Relaxed structures: In0.625Ga0.375P/In0.125Ga0.875As on In0.125Ga0.875As(001)

Each layer is strained to the substrate's lattice, and an alloy is one quasirandom cell.

Bulk In0.625Ga0.375P, strained in its (001) plane (In0.625Ga0.375P), relaxed in r2SCAN+rVV10:
{"group": "Pm", "cell": {"a": 8.068, "b": 8.068, "c": 11.461, "beta": 90.0}, "sites": [["Ga", "1a", 0.503, 0, 0.5676], ["Ga", "1a", 0.5056, 0, 0.057], ["Ga", "1a", 0.9955, 0, 0.5662], ["Ga", "1b", 0.5042, 0.5, 0.5689], ["Ga", "2c", 0.7453, 0.2456, 0.8082], ["In", "1a", 0.9967, 0, 0.0574], ["In", "1b", 0.5041, 0.5, 0.0579], ["In", "1b", 0.9952, 0.5, 0.5671], ["In", "1b", 0.9955, 0.5, 0.0576], ["In", "2c", 0.254, 0.2454, 0.8083], ["In", "2c", 0.2554, 0.2452, 0.3167], ["In", "2c", 0.7455, 0.2451, 0.3178], ["P", "1a", 0.249, 0, 0.6731], ["P", "1a", 0.2647, 0, 0.1766], ["P", "1a", 0.737, 0, 0.1817], ["P", "1a", 0.7491, 0, 0.6873], ["P", "1b", 0.2497, 0.5, 0.1873], ["P", "1b", 0.2629, 0.5, 0.6825], ["P", "1b", 0.7365, 0.5, 0.6968], ["P", "1b", 0.7501, 0.5, 0.1925], ["P", "2c", 0.5017, 0.2501, 0.4554], ["P", "2c", 0.5121, 0.2368, 0.9348], ["P", "2c", 0.9874, 0.2501, 0.9248], ["P", "2c", 0.9992, 0.2362, 0.4453]]}

A superlattice of the two layers (24 As, 27 Ga, 21 In and 24 P atoms), relaxed in r2SCAN:
96
Lattice="8.0681 0 0 0 8.0681 0 0 0 34.3122" pbc="T T T"
In 0.031 4.059 0.709
Ga 4.003 4.054 0.724
In 0.033 8.034 0.71
In 4.005 8.037 0.717
P 5.945 4.038 2.056
P 2.125 4.063 2.143
P 6.055 8.063 2.174
P 2.016 8.046 2.26
In 6.015 2.055 3.62
In 6.013 6.012 3.63
In 2.057 2.057 3.688
In 2.057 6.016 3.738
P 8.04 2.131 5.114
P 8.03 5.941 5.133
P 4.069 2.017 5.227
P 4.079 6.052 5.247
Ga 4.082 0.004 6.524
In 8.018 0.006 6.504
Ga 4.072 4.031 6.512
Ga 8.02 4.032 6.501
P 2.011 4.034 7.701
P 2.121 0.002 7.804
P 6.044 4.032 7.88
P 5.942 0.003 7.986
In 2.048 2.053 9.244
Ga 6.013 2.052 9.242
In 2.048 6.017 9.243
Ga 6.013 6.018 9.243
P 7.96 2.016 10.566
P 7.961 6.055 10.572
P 4.138 2.123 10.677
P 4.136 5.949 10.682
In 4.083 0.005 12.082
In 8.014 0.005 12.082
Ga 4.088 4.032 12.062
In 8.022 4.032 12.074
P 2.135 4.022 13.389
P 2.015 0.017 13.523
P 5.936 4.034 13.511
P 6.047 0.005 13.647
In 2.061 6.009 14.946
In 2.064 2.066 14.999
In 6.005 2.065 15.082
In 6.003 6.008 15.074
P 0.043 5.929 16.445
P 0.024 2.145 16.49
P 4.008 2.024 16.63
P 3.981 6.048 16.587
In 0.037 8.054 17.817
Ga 0.038 4.058 17.863
Ga 4.001 4.055 17.897
Ga 3.995 8.051 17.888
As 6.062 4.131 19.212
As 2.011 4.038 19.334
As 5.974 7.972 19.274
As 2.09 0.003 19.397
In 6.045 2.033 20.72
Ga 6.041 6.037 20.726
Ga 2.029 2.033 20.758
Ga 2.027 6.041 20.756
As 8.062 6.052 22.136
As 0.084 2.016 22.215
As 3.954 2.023 22.229
As 4.041 6.039 22.151
Ga 0.014 4.049 23.566
Ga 4.025 4.048 23.565
Ga 0.013 8.052 23.568
Ga 4.023 8.05 23.568
As 6.042 4.033 24.937
As 2.03 4.047 24.956
As 2.018 8.055 24.973
As 6.053 8.067 24.955
Ga 2.031 2.027 26.345
Ga 6.041 2.027 26.345
Ga 2.031 6.04 26.345
Ga 6.04 6.04 26.342
As 0.002 2.091 27.708
As 0.012 5.977 27.687
As 4.023 6.053 27.747
As 4.036 2.01 27.768
Ga 4.025 4.045 29.146
Ga 0.02 4.048 29.151
In 0.023 8.055 29.22
Ga 4.023 8.052 29.166
As 6.052 4.111 30.502
As 2.028 4.032 30.575
As 5.935 7.974 30.637
As 2.144 0.003 30.71
Ga 2.069 2.058 32.044
Ga 2.058 6.011 32.033
Ga 6.008 6 32.038
In 6.018 2.051 32.066
As 0.003 6.044 33.355
As 0.114 2.013 33.46
As 4.028 5.937 33.488
As 3.935 2.12 33.589
